Relaxed surfaces of CaZnMnN2 (P3m1)

Miller indices refer to the conventional cell with roughly a = 3.4 Å, c = 6.1 Å. A slab's termination, or an adsorbate's site, needn't be the most stable one. Unless it was free, the lattice is the bulk crystal's, which may come from another functional.

A (0001) slab (8 Ca, 8 Mn, 16 N and 8 Zn atoms), relaxed in r2SCAN with the first 16 atoms held:
40
Lattice="5.9586 0 0 0 6.8342 0 0 0 25.5662" pbc="T T F"
N 3.966 0.005 11.367
N 0.987 1.703 11.367
N 3.966 3.422 11.367
N 0.987 5.121 11.367
Zn 4.963 1.719 11.922
Zn 1.983 3.407 11.922
Zn 4.963 5.136 11.922
Zn 1.983 6.824 11.922
Mn 3.97 0.041 13.644
Mn 0.99 1.667 13.644
Mn 3.97 3.459 13.644
Mn 0.99 5.084 13.644
N 4.948 1.717 14.317
N 1.969 3.408 14.317
N 4.948 5.134 14.317
N 1.969 6.826 14.317
Mn 3.981 0.046 7.509
Mn 1.002 1.662 7.509
Mn 3.981 3.463 7.509
Mn 1.002 5.079 7.509
N 4.964 1.721 8.178
N 1.984 3.404 8.178
N 4.964 5.138 8.178
N 1.984 6.821 8.178
Ca 2.976 1.718 9.772
Ca 5.955 3.408 9.772
Ca 2.976 5.135 9.772
Ca 5.955 6.825 9.772
Ca 2.961 1.718 15.909
Ca 5.941 3.408 15.909
Ca 2.961 5.135 15.909
Ca 5.941 6.825 15.909
N 0.97 1.71 17.504
N 3.95 3.416 17.504
N 0.97 5.127 17.504
N 3.95 6.833 17.504
Zn 1.965 0.003 18.017
Zn 4.945 1.705 18.017
Zn 1.965 3.42 18.017
Zn 4.945 5.122 18.017

A (11-20) slab (12 Ca, 12 Mn, 24 N and 12 Zn atoms), relaxed in r2SCAN with the first 20 atoms held:
60
Lattice="5.9586 0 0 0.0314 12.2684 0 0 0 23.5835" pbc="T T F"
N 1.984 1.563 10.929
Zn 1.999 3.958 10.927
N 3.982 4.514 10.943
Ca 5.972 6.131 10.931
N 2 7.697 10.929
Zn 2.015 10.092 10.927
N 3.997 10.648 10.943
Ca 5.988 12.265 10.931
Mn 3.985 2.236 10.979
Mn 4.001 8.37 10.979
Mn 1.006 2.236 12.605
N 1.002 4.514 12.641
Mn 1.022 8.37 12.605
N 1.018 10.648 12.641
N 4.964 1.563 12.655
Zn 4.978 3.958 12.656
Ca 2.993 6.131 12.653
N 4.979 7.697 12.655
Zn 4.994 10.092 12.656
Ca 3.009 12.265 12.653
Zn 2.293 3.643 6.751
Zn 2.309 9.777 6.751
Ca 0.062 5.509 7.264
Ca 0.078 11.643 7.264
N 2.47 1.724 7.605
N 4.151 4.087 7.619
N 2.486 7.858 7.605
N 4.167 10.221 7.619
Mn 4.094 2.289 7.965
Mn 4.109 8.423 7.965
Mn 1.142 2.285 9.05
Ca 2.954 5.848 8.979
Mn 1.158 8.42 9.05
Ca 2.97 11.983 8.979
N 5.123 1.367 9.136
N 5.139 7.501 9.136
N 1.001 4.525 9.277
N 1.016 10.66 9.277
Zn 5.112 3.975 9.437
Zn 5.128 10.109 9.437
Zn 2.133 3.975 14.147
Zn 2.148 10.109 14.147
N 3.98 4.525 14.307
N 3.996 10.66 14.307
N 2.144 1.367 14.448
N 2.16 7.501 14.448
Mn 4.122 2.285 14.534
Mn 4.137 8.42 14.534
Ca 5.933 5.849 14.604
Ca 5.949 11.983 14.604
Mn 1.114 2.289 15.618
Mn 1.13 8.423 15.618
N 5.449 1.724 15.979
N 1.172 4.087 15.964
N 5.465 7.858 15.979
N 1.188 10.221 15.965
Ca 3.041 5.509 16.319
Ca 3.057 11.643 16.319
Zn 5.272 3.643 16.833
Zn 5.288 9.777 16.833

A (01-11) slab (16 Ca, 16 Mn, 32 N and 16 Zn atoms), relaxed in r2SCAN with the first 32 atoms held:
80
Lattice="6.8342 0 0 0 13.6251 0 0 0 25.7505" pbc="T T F"
Mn 1.667 1.016 11.232
Mn 5.084 1.016 11.232
Mn 0.041 7.829 11.232
Mn 3.459 7.829 11.232
N 3.408 2.048 11.82
N 6.826 2.048 11.82
N 1.717 8.86 11.82
N 5.134 8.86 11.82
Ca 1.716 3.89 12.033
Ca 5.133 3.89 12.033
Ca 3.41 10.702 12.033
Ca 6.827 10.702 12.033
N 0.005 5.777 12.219
N 3.422 5.777 12.219
N 1.703 12.589 12.219
N 5.121 12.589 12.219
Zn 1.719 6.71 12.875
Zn 5.136 6.71 12.875
Zn 3.407 13.523 12.875
Zn 6.824 13.523 12.875
Mn 0.041 2.312 13.915
Mn 3.459 2.312 13.915
Mn 1.667 9.125 13.915
Mn 5.084 9.125 13.915
N 1.717 3.344 14.503
N 5.134 3.344 14.503
N 3.408 10.156 14.503
N 6.826 10.156 14.503
Ca 3.41 5.186 14.715
Ca 6.827 5.186 14.715
Ca 1.716 11.999 14.715
Ca 5.133 11.999 14.715
Zn 1.643 4.522 7.252
Zn 3.484 11.336 7.266
Mn 5.137 6.447 8.658
Mn 1.686 6.628 8.705
Mn 6.823 13.26 8.66
Mn 3.439 13.449 8.703
N 1.666 0.658 9.189
N 5.128 0.724 9.151
Ca 6.804 2.603 9.231
Ca 3.438 2.706 9.226
N 3.459 7.468 9.19
N 6.832 7.534 9.152
Ca 5.156 9.414 9.233
Ca 1.688 9.514 9.226
N 1.709 4.463 9.563
N 5.125 4.478 9.555
N 0.001 11.29 9.555
N 3.417 11.271 9.564
Zn 0.002 5.337 10.223
Zn 3.412 5.381 10.217
Zn 5.122 12.148 10.222
Zn 1.715 12.192 10.215
N 0.026 0.262 14.941
N 3.459 0.321 14.871
N 1.667 7.134 14.871
N 5.099 7.074 14.941
Zn 1.733 1.206 15.514
Zn 3.393 8.018 15.514
Zn 5.163 1.36 15.552
Zn 6.797 8.172 15.552
Mn 1.725 3.709 16.592
Mn 3.402 10.523 16.593
N 0.202 4.812 17.061
N 4.926 11.626 17.061
N 3.233 4.728 17.173
N 1.894 11.541 17.173
N 2.142 1.971 17.305
N 2.985 8.784 17.305
Zn 6.281 3.119 17.431
Ca 5.198 6.326 17.373
Zn 5.681 9.932 17.43
Ca 6.762 13.139 17.373
Ca 1.686 6.634 17.464
Ca 3.441 13.447 17.465
N 5.212 1.555 17.587
Mn 3.77 2.899 17.634
N 6.749 8.368 17.587
Mn 1.357 9.712 17.633

A (01-12) slab (12 Ca, 12 Mn, 24 N and 12 Zn atoms, net moment 0.1 μB), relaxed in r2SCAN with the first 26 atoms held:
60
Lattice="6.8342 0 0 3.4171 8.5409 0 0 0 27.8587" pbc="T T F"
Zn 1.719 0.621 11.704
Zn 5.136 0.621 11.704
Ca 5.133 6.22 11.79
Ca 8.55 6.22 11.79
Mn 1.667 3.24 11.932
Mn 5.084 3.24 11.932
N 3.408 4.404 12.166
N 6.826 4.404 12.166
N 1.703 1.602 13.514
N 5.121 1.602 13.514
Zn 3.407 2.694 13.843
Zn 6.824 2.694 13.843
Ca 3.41 8.293 13.929
Ca 6.827 8.293 13.929
Mn 3.459 5.313 14.072
Mn 6.876 5.313 14.072
N 5.134 6.477 14.306
N 8.551 6.477 14.306
N 3.422 3.675 15.654
N 6.839 3.675 15.654
Zn 5.136 4.767 15.983
Zn 8.553 4.767 15.983
Ca 1.716 1.825 16.069
Ca 5.133 1.825 16.069
Mn 5.084 7.386 16.211
Mn 8.501 7.386 16.211
Ca 5.122 1.481 7.503
Mn 8.533 7.15 7.828
Mn 5.114 8.005 7.75
N 6.994 8.459 8.043
N 10.099 8.461 8.01
N 5.12 5.916 9.4
N 8.538 5.906 9.365
Ca 3.411 4.213 9.6
Ca 6.816 4.21 9.609
Zn 3.485 7.061 9.636
Zn 6.754 7.06 9.638
Mn 3.345 1.201 9.727
Mn 7.001 1.191 9.672
N 5.145 2.288 9.825
N 1.708 2.334 10.124
N 3.418 8.09 11.424
N 6.847 8.094 11.419
N 3.408 8.517 16.464
N 6.812 8.517 16.462
N 8.536 5.72 17.776
N 5.118 5.703 17.979
Zn 3.362 6.776 18.126
Zn 6.864 6.774 18.122
Ca 3.408 3.836 18.226
Ca 6.864 3.836 18.226
Mn 3.668 0.921 18.342
Mn 6.597 0.925 18.353
N 5.136 2.254 18.381
N 1.735 2.039 18.542
Zn 1.713 0.657 19.906
N 3.535 7.933 19.901
N 6.714 7.93 19.898
Zn 8.541 8.021 20.186
Ca 5.123 6.393 20.347
